Relaxed structures: Fm-3m Rh(111) on P63mc CdS(10-10)

9 cells of Rh(111) on 2 of CdS(10-10), with [1-10] along [1-21-3]; the film is strained by +3.1% and −3.0% in the plane and +0.1% along its normal. The learned potential PET-MAD placed the film on the substrate, for up to three pairs of terminations. DFT then relaxed up to 6 Å on each side of the interface, with the rest of the substrate held and the rest of the film rigid, and the same atoms of each slab alone.

The interface (Cd24Rh54S24), relaxed in r2SCAN+rVV10:
102
Lattice="4.1492 6.7608 0 -4.1492 6.7608 0 0 0 46.08" pbc="T T F"
S -2.075 4.019 6.875
S 2.075 4.019 6.875
Cd -2.071 6.305 7.627
Cd 2.078 6.305 7.627
Cd 0 3.365 8.115
Cd 0 10.125 8.115
S 0.002 0.775 8.264
S 0.002 7.536 8.264
S 0 4.176 10.58
S 0 10.937 10.58
Cd 0 6.713 10.683
Cd 0 13.474 10.683
Cd -2.075 3.383 11.807
Cd 2.075 3.383 11.807
S -2.075 7.603 11.807
S 2.075 7.603 11.807
S -2.075 4.223 14.202
S 2.075 4.223 14.202
Cd -2.075 6.763 14.202
Cd 2.075 6.763 14.202
S 0 0.842 15.4
Cd 0 3.383 15.4
S 0 7.603 15.4
Cd 0 10.144 15.4
Cd 0 0.003 17.796
S 0 4.223 17.796
Cd 0 6.764 17.796
S 0 10.984 17.796
Cd -2.075 3.383 18.994
Cd 2.075 3.383 18.994
S -2.075 7.603 18.994
S 2.075 7.603 18.994
S -2.075 4.223 21.389
S 2.075 4.223 21.389
Cd -2.075 6.763 21.389
Cd 2.075 6.763 21.389
Cd -0.003 3.313 22.487
Cd 0.002 10.071 22.485
S -0.017 0.794 22.645
S 0.018 7.553 22.645
S 0.064 4.221 24.821
S -0.034 10.976 24.821
Cd 0.092 6.728 25.09
Cd 4.084 6.722 25.085
Cd 2.089 3.414 26.129
S -2.064 7.563 26.094
Cd -2.059 3.99 26.167
S 2.092 7.636 26.601
Rh -2.056 6.872 28.314
Rh 0.681 6.858 28.328
Rh 3.505 6.858 28.33
Rh 0.714 2.385 28.438
Rh -0.636 4.629 28.445
Rh -0.676 9.146 28.438
Rh 2.093 9.13 28.375
Rh 0.674 11.389 28.446
Rh 2.094 4.639 28.506
Rh -2.055 5.359 30.546
Rh -0.683 3.093 30.576
Rh 0.695 5.362 30.602
Rh -3.445 7.594 30.559
Rh -0.665 7.594 30.558
Rh 2.094 7.59 30.58
Rh -2.055 9.85 30.599
Rh 0.722 9.854 30.576
Rh -0.657 12.123 30.603
Rh -0.672 1.537 32.748
Rh 0.712 8.298 32.748
Rh -2.055 3.783 32.761
Rh 0.709 3.788 32.765
Rh -3.427 6.049 32.752
Rh -0.683 6.049 32.752
Rh 2.094 6.041 32.763
Rh -2.055 8.301 32.758
Rh -0.67 10.549 32.765
Rh 0.711 2.264 34.952
Rh -0.672 4.518 34.952
Rh 2.094 4.518 34.952
Rh -2.055 6.771 34.952
Rh 0.711 6.771 34.952
Rh 3.477 6.771 34.952
Rh -0.672 9.025 34.952
Rh 2.094 9.025 34.952
Rh 0.711 11.278 34.952
Rh -0.673 2.976 37.114
Rh -2.056 5.23 37.114
Rh 0.71 5.23 37.114
Rh -3.439 7.483 37.114
Rh -0.673 7.483 37.114
Rh 2.093 7.483 37.114
Rh -2.056 9.737 37.114
Rh 0.71 9.737 37.114
Rh -0.673 11.991 37.114
Rh -0.67 1.44 39.251
Rh -2.053 3.694 39.251
Rh 0.713 3.694 39.251
Rh -3.436 5.948 39.251
Rh -0.67 5.948 39.251
Rh 2.096 5.948 39.251
Rh -2.053 8.201 39.251
Rh 0.713 8.201 39.251
Rh -0.67 10.455 39.251

The strained slab of Fm-3m Rh(111) alone (Rh54), relaxed in r2SCAN+rVV10:
54
Lattice="4.1492 6.7608 0 -4.1492 6.7608 0 0 0 24" pbc="T T F"
Rh 0.716 2.354 6.581
Rh -0.666 4.608 6.581
Rh 2.099 4.608 6.581
Rh -2.05 6.862 6.581
Rh 0.717 6.862 6.582
Rh 3.483 6.861 6.582
Rh -0.666 9.115 6.581
Rh 2.1 9.115 6.582
Rh 0.717 11.369 6.582
Rh -0.666 3.072 8.726
Rh -2.05 5.325 8.726
Rh 0.717 5.325 8.726
Rh -3.433 7.579 8.726
Rh -0.667 7.579 8.726
Rh 2.1 7.579 8.726
Rh -2.05 9.832 8.726
Rh 0.716 9.832 8.726
Rh -0.667 12.086 8.726
Rh -0.667 1.515 10.903
Rh -2.05 3.769 10.903
Rh 0.716 3.769 10.903
Rh -3.433 6.023 10.903
Rh -0.667 6.022 10.903
Rh 2.099 6.022 10.903
Rh -2.05 8.276 10.903
Rh 0.716 8.276 10.903
Rh -0.667 10.53 10.903
Rh 0.716 2.253 13.1
Rh -0.667 4.507 13.1
Rh 2.099 4.507 13.1
Rh -2.05 6.76 13.1
Rh 0.716 6.76 13.1
Rh 3.482 6.76 13.1
Rh -0.667 9.014 13.1
Rh 2.099 9.014 13.1
Rh 0.716 11.268 13.1
Rh -0.668 2.966 15.262
Rh -2.051 5.219 15.262
Rh 0.715 5.219 15.262
Rh -3.434 7.473 15.262
Rh -0.668 7.473 15.262
Rh 2.098 7.473 15.262
Rh -2.051 9.726 15.262
Rh 0.715 9.726 15.262
Rh -0.668 11.98 15.262
Rh -0.665 1.43 17.399
Rh -2.048 3.683 17.399
Rh 0.718 3.683 17.399
Rh -3.431 5.937 17.399
Rh -0.665 5.937 17.399
Rh 2.101 5.937 17.399
Rh -2.048 8.191 17.399
Rh 0.718 8.191 17.399
Rh -0.665 10.444 17.399
